Relaxed structures: P4/nmm CaHI(001) on P-4m2 HgCdTe2(001) [zincblende (100)]

5 cells of CaHI(001) on 4 of HgCdTe2(001), with [2-10] along [010]; the film is strained by +2.8% and +2.8% in the plane and −3.3% along its normal. The learned potential PET-MAD placed the film on the substrate, for up to three pairs of terminations. DFT then relaxed up to 6 Å on each side of the interface, with the rest of the substrate held and the rest of the film rigid, and the same atoms of each slab alone.

The interface (30 Ca, 16 Cd, 30 H, 16 Hg, 30 I and 32 Te atoms), relaxed in r2SCAN+rVV10:
154
Lattice="0 9.2178 0 -9.2178 0 0 0 0 64" pbc="T T F"
Hg 0.001 0.001 7.393
Hg -4.608 4.61 7.393
Te -4.607 1.976 7.5
Te -0.002 2.632 7.511
Te -9.216 6.585 7.5
Te -4.611 7.241 7.511
Cd -6.909 2.296 9.201
Cd -2.306 2.296 9.204
Cd -6.915 6.905 9.204
Cd -2.3 6.905 9.201
Te -6.902 4.601 10.836
Te -2.317 4.601 10.835
Te -6.925 9.21 10.835
Te -2.294 9.21 10.836
Hg -4.609 0 12.483
Hg 0 0 12.483
Hg -4.609 4.609 12.483
Hg 0 4.609 12.483
Te -4.609 2.304 14.129
Te 0 2.304 14.129
Te -4.609 6.913 14.129
Te 0 6.913 14.129
Cd -6.913 2.304 15.761
Cd -2.304 2.304 15.761
Cd -6.913 6.913 15.761
Cd -2.304 6.913 15.761
Te -6.913 0 17.392
Te -2.304 0 17.392
Te -6.913 4.609 17.392
Te -2.304 4.609 17.392
Hg -4.609 0 19.038
Hg 0 0 19.038
Hg -4.609 4.609 19.038
Hg 0 4.609 19.038
Te -4.609 2.304 20.684
Te 0 2.304 20.684
Te -4.609 6.913 20.684
Te 0 6.913 20.684
Cd -6.913 2.304 22.316
Cd -2.304 2.304 22.316
Cd -6.913 6.913 22.316
Cd -2.304 6.913 22.316
Te -6.913 0 23.948
Te -2.304 0 23.948
Te -6.913 4.609 23.948
Te -2.304 4.609 23.948
Hg -4.609 0 25.593
Hg 0 0 25.593
Hg -4.609 4.609 25.593
Hg 0 4.609 25.593
Te -9.192 2.321 27.224
Te -4.638 2.288 27.224
Te -9.197 6.897 27.229
Te -4.634 6.928 27.23
Cd -2.306 2.303 28.813
Cd -2.306 6.908 28.833
Cd -6.915 2.304 28.917
Cd -6.916 6.908 28.919
Te -1.886 0.007 30.488
Te -2.726 4.596 30.495
Te -7.179 0 30.61
Te -6.652 4.603 30.618
Hg -4.528 0.003 30.726
Hg -0.085 4.594 30.733
I -8.732 1.44 34.273
I -4.995 3.238 34.274
I -1.304 5.128 34.331
I -6.861 6.948 34.287
I -3.204 8.771 34.342
Ca -5.952 0.499 35.835
Ca -2.254 2.341 35.841
Ca -7.774 4.181 35.832
Ca -4.108 6.019 35.842
Ca -0.4 7.878 35.842
H -1.332 0.498 36.995
H -4.102 1.419 37.001
H -6.864 2.34 36.993
H -0.408 3.263 36.999
H -3.175 4.183 36.995
H -5.938 5.096 36.995
H -8.693 6.032 37.002
H -2.253 6.947 36.999
H -5.034 7.864 37.003
H -7.789 8.802 36.995
Ca -8.709 1.423 38.165
Ca -5.018 3.257 38.165
Ca -1.327 5.108 38.154
Ca -6.863 6.949 38.164
Ca -3.181 8.79 38.151
I -5.941 0.496 39.683
I -2.254 2.34 39.683
I -7.785 4.183 39.683
I -4.098 6.027 39.683
I -0.41 7.87 39.683
I -8.707 1.418 42.784
I -5.019 3.261 42.784
I -1.332 5.105 42.784
I -6.863 6.948 42.784
I -3.176 8.792 42.784
Ca -5.941 0.497 44.297
Ca -2.254 2.34 44.297
Ca -7.785 4.184 44.297
Ca -4.098 6.027 44.297
Ca -0.41 7.871 44.297
H -1.334 0.497 45.467
H -4.097 1.417 45.467
H -6.864 2.341 45.467
H -0.41 3.261 45.467
H -3.177 4.184 45.467
H -5.941 5.105 45.467
H -8.708 6.028 45.467
H -2.254 6.948 45.467
H -5.021 7.871 45.467
H -7.784 8.792 45.467
Ca -8.706 1.419 46.635
Ca -5.019 3.263 46.635
Ca -1.332 5.106 46.635
Ca -6.863 6.95 46.635
Ca -3.175 8.794 46.635
I -5.941 0.496 48.15
I -2.254 2.34 48.15
I -7.785 4.183 48.15
I -4.098 6.027 48.15
I -0.41 7.87 48.15
I -8.707 1.418 51.25
I -5.019 3.261 51.25
I -1.332 5.105 51.25
I -6.863 6.948 51.25
I -3.176 8.792 51.25
Ca -5.941 0.497 52.763
Ca -2.254 2.34 52.763
Ca -7.785 4.184 52.763
Ca -4.098 6.027 52.763
Ca -0.41 7.871 52.763
H -1.334 0.497 53.93
H -4.102 1.417 53.931
H -6.865 2.341 53.93
H -0.415 3.261 53.931
H -3.177 4.184 53.93
H -5.945 5.104 53.931
H -8.708 6.028 53.93
H -2.258 6.948 53.931
H -5.021 7.872 53.93
H -7.789 8.791 53.931
Ca -8.709 1.418 55.093
Ca -5.021 3.262 55.093
Ca -1.334 5.105 55.093
Ca -6.865 6.949 55.093
Ca -3.178 8.793 55.093
I -5.942 0.495 56.64
I -2.255 2.338 56.64
I -7.786 4.182 56.64
I -4.098 6.025 56.64
I -0.411 7.869 56.64

The strained slab of P4/nmm CaHI(001) alone (30 Ca, 30 H and 30 I atoms), relaxed in r2SCAN+rVV10:
90
Lattice="0 9.2178 0 -9.2178 0 0 0 0 35.84" pbc="T T F"
I -8.706 1.417 6.749
I -5.018 3.26 6.747
I -1.331 5.105 6.748
I -6.862 6.948 6.748
I -3.175 8.792 6.749
Ca -5.94 0.497 8.29
Ca -2.254 2.34 8.289
Ca -7.784 4.184 8.288
Ca -4.097 6.027 8.289
Ca -0.41 7.87 8.289
H -1.332 0.496 9.45
H -4.098 1.418 9.45
H -6.862 2.34 9.45
H -0.41 3.261 9.449
H -3.176 4.183 9.45
H -5.941 5.105 9.449
H -8.706 6.026 9.449
H -2.253 6.949 9.45
H -5.019 7.87 9.45
H -7.784 8.792 9.449
Ca -8.706 1.417 10.611
Ca -5.019 3.261 10.614
Ca -1.331 5.104 10.612
Ca -6.862 6.948 10.612
Ca -3.175 8.791 10.612
I -5.939 0.494 12.127
I -2.252 2.338 12.127
I -7.782 4.181 12.127
I -4.095 6.025 12.127
I -0.408 7.868 12.127
I -8.704 1.416 15.227
I -5.017 3.259 15.227
I -1.33 5.103 15.227
I -6.861 6.947 15.227
I -3.174 8.79 15.227
Ca -5.939 0.495 16.74
Ca -2.252 2.338 16.74
Ca -7.782 4.182 16.74
Ca -4.095 6.025 16.74
Ca -0.408 7.869 16.74
H -1.331 0.495 17.91
H -4.095 1.416 17.91
H -6.862 2.339 17.91
H -0.408 3.259 17.91
H -3.175 4.182 17.91
H -5.939 5.103 17.91
H -8.706 6.026 17.91
H -2.252 6.946 17.91
H -5.019 7.87 17.91
H -7.782 8.79 17.91
Ca -8.704 1.417 19.078
Ca -5.017 3.261 19.078
Ca -1.33 5.104 19.078
Ca -6.86 6.948 19.078
Ca -3.173 8.792 19.078
I -5.939 0.494 20.593
I -2.252 2.338 20.593
I -7.782 4.181 20.593
I -4.095 6.025 20.593
I -0.408 7.868 20.593
I -8.704 1.416 23.693
I -5.017 3.259 23.693
I -1.33 5.103 23.693
I -6.861 6.947 23.693
I -3.174 8.79 23.693
Ca -5.939 0.495 25.206
Ca -2.252 2.338 25.206
Ca -7.782 4.182 25.206
Ca -4.095 6.025 25.206
Ca -0.408 7.869 25.206
H -1.332 0.495 26.373
H -4.1 1.415 26.375
H -6.862 2.339 26.373
H -0.412 3.259 26.375
H -3.175 4.183 26.373
H -5.943 5.103 26.375
H -8.706 6.026 26.373
H -2.256 6.946 26.375
H -5.019 7.87 26.373
H -7.787 8.79 26.375
Ca -8.706 1.416 27.536
Ca -5.019 3.26 27.536
Ca -1.332 5.104 27.536
Ca -6.863 6.947 27.536
Ca -3.176 8.791 27.536
I -5.94 0.493 29.083
I -2.253 2.336 29.083
I -7.783 4.18 29.083
I -4.096 6.023 29.083
I -0.409 7.867 29.083
